Relaxed point defects in ScNi5 (P6/mmm)

Each is one defect in a periodic cell, named by the atoms that it adds and removes. Nearby atoms may have rearranged, and its site needn't be the most stable one. Unless it was free, the lattice is the bulk crystal's, which may come from another functional.

One interstitial H atom (HNi15Sc3, net moment 5.1 μB), relaxed in r2SCAN with the lattice free:
19
Lattice="7.0811 -4.1085 -0.0163 14.1441 -0.0314 -0.046 18.846 -0.0483 3.8724" pbc="T T T"
Ni 14.173 -2.764 -0.028
Ni 18.874 -2.782 -0.046
Ni 9.423 -2.744 -0.021
Ni 7.077 -1.401 -0.013
Ni 11.776 -1.404 -0.014
Sc 14.131 -0.039 -0.038
H 17.501 -0.811 1.047
Ni 23.517 -4.132 1.938
Ni 15.304 -2.102 1.943
Ni 17.682 -2.14 1.948
Ni 20.048 -2.121 1.909
Ni 22.387 -2.091 1.905
Ni 24.738 -2.1 1.897
Ni 27.098 -2.13 1.881
Ni 21.195 -0.06 1.893
Ni 11.793 -0.049 1.937
Sc 30.703 -4.147 3.637
Ni 35.325 -1.461 3.815
Sc 28.273 -0.083 3.827
